Relaxed crystal structures

V3TeI7 (Cm), relaxed in r2SCAN+U+rVV10:
{"group": "Cm", "cell": {"a": 13.749, "b": 8.029, "c": 6.616, "beta": 90.44}, "sites": [["V", "2a", 0, 0, 0], ["V", "4b", 0.2417, 0.2472, 0.0003], ["Te", "2a", 0.1605, 0, 0.2365], ["I", "2a", 0.3214, 0, 0.7614], ["I", "2a", 0.6638, 0, 0.2315], ["I", "2a", 0.827, 0, 0.7503], ["I", "4b", 0.078, 0.2466, 0.7568], ["I", "4b", 0.4084, 0.2558, 0.2344]]}

Cs2MnVI6 (Fm-3m), relaxed in r2SCAN+U+rVV10:
{"group": "Fm-3m", "cell": {"a": 11.541}, "sites": [["Cs", "8c", 0.25, 0.25, 0.25], ["V", "4a", 0, 0, 0], ["Mn", "4b", 0.5, 0.5, 0.5], ["I", "24e", 0.2491, 0, 0]]}

VI2 (Pbcn), relaxed in r2SCAN+U+rVV10:
{"group": "Pbcn", "cell": {"a": 6.52, "b": 8.083, "c": 7.156}, "sites": [["V", "4c", 0, 0.1354, 0.25], ["I", "8d", 0.2544, 0.3859, 0.4217]]}

VICl (P213), relaxed in r2SCAN+U+rVV10:
{"group": "P2_13", "cell": {"a": 6.65}, "sites": [["V", "4a", 0.0225, 0.0225, 0.0225], ["I", "4a", 0.3461, 0.3461, 0.3461], ["Cl", "4a", 0.6534, 0.6534, 0.6534]]}

VI2 (Fd-3m), relaxed in r2SCAN+U+rVV10:
{"group": "Fd-3m", "origin": 2, "cell": {"a": 11.598}, "sites": [["V", "16d", 0.5, 0.5, 0.5], ["I", "32e", 0.2532, 0.2532, 0.2532]]}

HgV2I4 (Fd-3m), relaxed in r2SCAN+U+rVV10:
{"group": "Fd-3m", "origin": 2, "cell": {"a": 12.694}, "sites": [["Hg", "8a", 0.125, 0.125, 0.125], ["V", "16d", 0.5, 0.5, 0.5], ["I", "32e", 0.2703, 0.2703, 0.2703]]}

KVI3 (Fddd), relaxed in r2SCAN+U+rVV10:
{"group": "Fddd", "origin": 2, "cell": {"a": 9.046, "b": 13.085, "c": 26.011}, "sites": [["K", "16g", 0.125, 0.125, 0.8755], ["V", "16g", 0.125, 0.125, 0.7091], ["I", "16e", 0.8361, 0.125, 0.125], ["I", "32h", 0.625, 0.3492, 0.029]]}
